Relaxed structures: P4/nmm BaHBr(001) on I-42d CuGaS2(110)

6 cells of BaHBr(001) on 3 of CuGaS2(110), with [110] along [1-11]; the film is strained by +0.8% and −4.6% in the plane and +2.7% along its normal. The learned potential PET-MAD placed the film on the substrate, for up to three pairs of terminations. DFT then relaxed up to 6 Å on each side of the interface, with the rest of the substrate held and the rest of the film rigid, and the same atoms of each slab alone.

The interface (36 Ba, 36 Br, 36 Cu, 36 Ga, 36 H and 72 S atoms), relaxed in r2SCAN+rVV10:
252
Lattice="6.4373 0 0 0.2435 18.2918 0 0 0 57.6" pbc="T T F"
S 3.248 2.337 6.773
S 1.183 8.434 6.773
S 5.556 14.531 6.773
S 5.389 5.406 7.098
S 3.324 11.504 7.098
S 1.26 17.601 7.098
Ga 2.929 0.373 7.618
Cu 5.068 3.237 7.627
Ga 0.864 6.47 7.618
Cu 3.003 9.334 7.627
Ga 5.237 12.568 7.618
Cu 0.939 15.431 7.627
Cu 2.353 2.87 8.795
Cu 0.289 8.968 8.795
Cu 4.661 15.065 8.795
S 0.088 2.283 9.005
S 2.195 5.25 8.973
Ga 4.312 6.092 8.97
S 4.461 8.38 9.005
S 6.568 11.347 8.973
Ga 2.247 12.189 8.97
S 2.397 14.477 9.005
S 4.503 17.445 8.973
Ga 6.62 18.287 8.97
S 3.263 2.287 10.839
Ga 5.424 3.061 10.849
Cu 1.143 6.093 10.835
S 1.199 8.384 10.839
Ga 3.359 9.158 10.849
Cu 5.516 12.19 10.835
S 5.572 14.482 10.839
Ga 1.295 15.255 10.849
Cu 3.451 18.287 10.835
S 5.42 5.346 10.857
S 3.355 11.443 10.857
S 1.29 17.541 10.857
Cu 0 0 12.725
S 6.467 2.285 12.727
Ga 2.186 3.049 12.725
S 2.218 5.337 12.724
Cu 4.373 6.097 12.725
S 4.402 8.382 12.727
Ga 0.122 9.146 12.725
S 0.153 11.434 12.724
Cu 2.308 12.194 12.725
S 2.337 14.48 12.727
Ga 4.495 15.243 12.725
S 4.526 17.531 12.724
Ga 3.219 0 14.601
S 3.25 2.288 14.603
Cu 5.405 3.049 14.601
S 5.434 5.334 14.599
Ga 1.154 6.097 14.601
S 1.185 8.385 14.603
Cu 3.34 9.146 14.601
S 3.37 11.431 14.599
Ga 5.527 12.194 14.601
S 5.558 14.482 14.603
Cu 1.276 15.243 14.601
S 1.305 17.528 14.599
Ga 0 0 16.477
S 0.031 2.288 16.475
Cu 2.186 3.049 16.477
S 2.216 5.334 16.479
Ga 4.373 6.097 16.477
S 4.404 8.385 16.475
Cu 0.122 9.146 16.477
S 6.588 11.431 16.479
Ga 2.308 12.194 16.477
S 2.34 14.482 16.475
Cu 4.495 15.243 16.477
S 4.524 17.528 16.479
Cu 3.219 0 18.353
S 3.248 2.285 18.351
Ga 5.405 3.049 18.353
S 5.436 5.337 18.355
Cu 1.154 6.097 18.353
S 1.183 8.382 18.351
Ga 3.34 9.146 18.353
S 3.372 11.434 18.355
Cu 5.527 12.194 18.353
S 5.556 14.48 18.351
Ga 1.276 15.243 18.353
S 1.307 17.531 18.355
Cu 0 0 20.229
S 6.467 2.285 20.23
Ga 2.186 3.049 20.229
S 2.218 5.337 20.227
Cu 4.373 6.097 20.229
S 4.402 8.382 20.23
Ga 0.122 9.146 20.229
S 0.153 11.434 20.227
Cu 2.308 12.194 20.229
S 2.337 14.48 20.23
Ga 4.495 15.243 20.229
S 4.526 17.531 20.227
Ga 3.219 0 22.104
S 3.25 2.288 22.106
Cu 5.405 3.049 22.104
S 5.434 5.334 22.102
Ga 1.154 6.097 22.104
S 1.185 8.385 22.106
Cu 3.34 9.146 22.104
S 3.37 11.431 22.102
Ga 5.527 12.194 22.104
S 5.558 14.482 22.106
Cu 1.276 15.243 22.104
S 1.305 17.528 22.102
S 0.057 2.274 23.944
Cu 2.202 3.043 23.994
S 2.24 5.334 23.964
Ga 4.386 6.119 23.956
S 4.359 8.403 23.957
Cu 6.515 9.157 23.957
S 6.566 11.451 24.004
Ga 2.292 12.225 23.959
S 2.32 14.501 24.011
Cu 4.504 15.217 24.02
S 4.553 17.514 23.99
Ga 0.275 18.272 23.993
S 3.334 2.166 25.777
Ga 5.431 3.037 25.823
S 5.509 5.324 25.785
S 1.089 8.322 25.838
Ga 3.203 9.172 25.79
S 1.41 17.503 25.837
Cu 1.271 5.987 25.946
S 3.316 11.455 25.852
S 5.532 14.443 25.932
Ga 1.254 15.222 25.932
Cu 5.551 12.098 25.992
Cu 3.621 18.157 26.012
Ga 1.999 3.378 27.074
Cu 4.062 6.278 27.149
Ga 6.163 9.499 27.195
Cu 6.226 0.139 27.305
Cu 1.917 12.343 27.365
Ga 4.389 15.449 27.645
S 0.11 2.335 27.669
S 4.236 8.441 27.655
S 2.296 14.526 27.848
S 2.233 5.359 27.89
S 6.412 11.49 28.007
S 4.558 17.619 28.008
Br 5.216 14.689 30.022
Br 1.774 17.919 30.34
Br 4.759 2.717 30.588
Br 2.119 11.726 30.616
Br 5.221 8.666 30.811
Br 1.746 5.728 31.058
Ba 5.087 17.893 31.442
Ba 1.948 14.843 31.485
Ba 5.218 11.747 31.617
Ba 1.658 2.611 31.724
Ba 4.988 5.664 31.913
Ba 1.915 8.752 31.902
H 0.324 13.386 33.024
H 3.603 13.391 33.036
H 0.269 16.308 32.975
H 3.554 16.32 32.983
H 0.035 1.041 33.096
H 3.284 1.037 33.097
H 0.308 10.33 33.215
H 3.575 10.322 33.208
H 0.114 4.075 33.25
H 3.339 4.08 33.252
H 0.212 7.239 33.316
H 3.468 7.239 33.31
Ba 1.92 17.851 34.534
Ba 4.929 2.585 34.618
Ba 1.786 5.664 34.627
Ba 1.938 11.828 34.573
Ba 5.152 14.846 34.587
Ba 5.096 8.757 34.665
Br 1.76 2.634 35.765
Br 5.019 5.682 35.765
Br 1.841 8.731 35.765
Br 5.101 11.78 35.765
Br 1.923 14.828 35.765
Br 5.182 17.877 35.765
Br 4.98 2.634 38.048
Br 1.802 5.682 38.048
Br 5.061 8.731 38.048
Br 1.883 11.779 38.048
Br 5.142 14.828 38.048
Br 1.964 17.877 38.048
Ba 1.759 2.633 39.202
Ba 5.018 5.681 39.202
Ba 1.84 8.73 39.202
Ba 5.099 11.779 39.202
Ba 1.921 14.827 39.202
Ba 5.181 17.876 39.202
H 0.128 1.111 40.67
H 3.349 1.109 40.677
H 0.171 4.158 40.677
H 3.387 4.159 40.67
H 0.209 7.208 40.67
H 3.431 7.206 40.677
H 0.252 10.255 40.677
H 3.468 10.256 40.67
H 0.29 13.305 40.67
H 3.512 13.304 40.677
H 0.334 16.352 40.677
H 3.549 16.354 40.67
Ba 4.978 2.635 42.146
Ba 1.8 5.683 42.146
Ba 5.059 8.732 42.146
Ba 1.881 11.781 42.146
Ba 5.14 14.829 42.146
Ba 1.962 17.878 42.146
Br 1.76 2.634 43.3
Br 5.019 5.682 43.3
Br 1.841 8.731 43.3
Br 5.101 11.78 43.3
Br 1.923 14.828 43.3
Br 5.182 17.877 43.3
Br 4.98 2.634 45.583
Br 1.802 5.682 45.583
Br 5.061 8.731 45.583
Br 1.883 11.779 45.583
Br 5.142 14.828 45.583
Br 1.964 17.877 45.583
Ba 1.752 2.635 46.726
Ba 5.011 5.684 46.726
Ba 1.833 8.732 46.726
Ba 5.092 11.781 46.726
Ba 1.914 14.83 46.726
Ba 5.173 17.878 46.726
H 0.126 1.113 48.189
H 3.344 1.108 48.196
H 0.166 4.156 48.196
H 3.385 4.162 48.189
H 0.207 7.21 48.189
H 3.426 7.205 48.196
H 0.248 10.254 48.196
H 3.466 10.259 48.189
H 0.288 13.307 48.189
H 3.507 13.302 48.196
H 0.329 16.351 48.196
H 3.547 16.356 48.189
Ba 4.976 2.64 49.65
Ba 1.798 5.688 49.65
Ba 5.058 8.737 49.65
Ba 1.88 11.786 49.65
Ba 5.139 14.834 49.65
Ba 1.961 17.883 49.65
Br 1.759 2.639 50.896
Br 5.019 5.688 50.896
Br 1.841 8.736 50.896
Br 5.1 11.785 50.896
Br 1.922 14.834 50.896
Br 5.181 17.882 50.896

The strained slab of P4/nmm BaHBr(001) alone (36 Ba, 36 Br and 36 H atoms), relaxed in r2SCAN+rVV10:
108
Lattice="6.4373 0 0 0.2435 18.2918 0 0 0 33.6" pbc="T T F"
Br 4.975 2.641 6.603
Br 1.798 5.69 6.604
Br 5.057 8.738 6.608
Br 1.878 11.786 6.604
Br 5.138 14.835 6.602
Br 1.96 17.884 6.604
Ba 1.756 2.641 7.812
Ba 5.016 5.689 7.814
Ba 1.837 8.738 7.814
Ba 5.097 11.787 7.813
Ba 1.919 14.835 7.811
Ba 5.178 17.884 7.811
H 0.127 1.114 9.277
H 3.346 1.116 9.284
H 0.167 4.164 9.284
H 3.387 4.163 9.278
H 0.209 7.211 9.279
H 3.427 7.213 9.285
H 0.249 10.262 9.285
H 3.467 10.261 9.278
H 0.29 13.31 9.277
H 3.507 13.31 9.283
H 0.329 16.359 9.283
H 3.549 16.358 9.277
Ba 4.976 2.639 10.743
Ba 1.798 5.688 10.743
Ba 5.057 8.736 10.741
Ba 1.879 11.785 10.743
Ba 5.138 14.834 10.742
Ba 1.96 17.882 10.741
Br 1.759 2.638 11.894
Br 5.018 5.687 11.894
Br 1.84 8.736 11.894
Br 5.099 11.784 11.894
Br 1.921 14.833 11.894
Br 5.18 17.881 11.894
Br 4.978 2.638 14.177
Br 1.8 5.687 14.177
Br 5.059 8.736 14.177
Br 1.881 11.784 14.177
Br 5.141 14.833 14.177
Br 1.963 17.881 14.177
Ba 1.758 2.637 15.331
Ba 5.017 5.686 15.331
Ba 1.839 8.735 15.331
Ba 5.098 11.783 15.331
Ba 1.92 14.832 15.331
Ba 5.179 17.881 15.331
H 0.126 1.115 16.799
H 3.348 1.114 16.806
H 0.17 4.162 16.806
H 3.386 4.164 16.799
H 0.207 7.212 16.799
H 3.429 7.211 16.806
H 0.251 10.26 16.806
H 3.467 10.261 16.799
H 0.289 13.31 16.799
H 3.51 13.308 16.806
H 0.332 16.357 16.806
H 3.548 16.358 16.799
Ba 4.976 2.639 18.275
Ba 1.798 5.688 18.275
Ba 5.057 8.737 18.275
Ba 1.879 11.785 18.275
Ba 5.139 14.834 18.275
Ba 1.96 17.883 18.275
Br 1.759 2.638 19.429
Br 5.018 5.687 19.429
Br 1.84 8.736 19.429
Br 5.099 11.784 19.429
Br 1.921 14.833 19.429
Br 5.18 17.881 19.429
Br 4.978 2.638 21.712
Br 1.8 5.687 21.712
Br 5.059 8.736 21.712
Br 1.881 11.784 21.712
Br 5.141 14.833 21.712
Br 1.963 17.881 21.712
Ba 1.75 2.64 22.854
Ba 5.01 5.688 22.854
Ba 1.832 8.737 22.854
Ba 5.091 11.786 22.854
Ba 1.913 14.834 22.854
Ba 5.172 17.883 22.854
H 0.124 1.118 24.318
H 3.343 1.112 24.325
H 0.165 4.161 24.325
H 3.383 4.166 24.318
H 0.205 7.215 24.318
H 3.424 7.21 24.325
H 0.246 10.258 24.325
H 3.464 10.263 24.318
H 0.286 13.312 24.318
H 3.505 13.307 24.325
H 0.327 16.356 24.325
H 3.546 16.361 24.318
Ba 4.975 2.645 25.779
Ba 1.797 5.693 25.779
Ba 5.056 8.742 25.779
Ba 1.878 11.79 25.779
Ba 5.137 14.839 25.779
Ba 1.959 17.888 25.779
Br 1.758 2.644 27.024
Br 5.017 5.692 27.024
Br 1.839 8.741 27.024
Br 5.098 11.79 27.024
Br 1.92 14.838 27.024
Br 5.18 17.887 27.024
